Relaxed crystal structures

HoNiSi2 (Immm), relaxed in r2SCAN:
{"group": "Immm", "cell": {"a": 4.037, "b": 8.218, "c": 15.38}, "sites": [["Ho", "4i", 0, 0, 0.2958], ["Ho", "4h", 0, 0.2432, 0.5], ["Ni", "8l", 0, 0.2493, 0.1491], ["Si", "4i", 0, 0, 0.0812], ["Si", "4j", 0.5, 0, 0.4248], ["Si", "8l", 0, 0.3455, 0.3051]]}

PmNiSi2 (Cmcm), relaxed in r2SCAN:
{"group": "Cmcm", "cell": {"a": 4.102, "b": 16.369, "c": 4.024}, "sites": [["Pm", "4c", 0, 0.1069, 0.25], ["Ni", "4c", 0, 0.3192, 0.25], ["Si", "4c", 0, 0.4592, 0.25], ["Si", "4c", 0, 0.7501, 0.25]]}
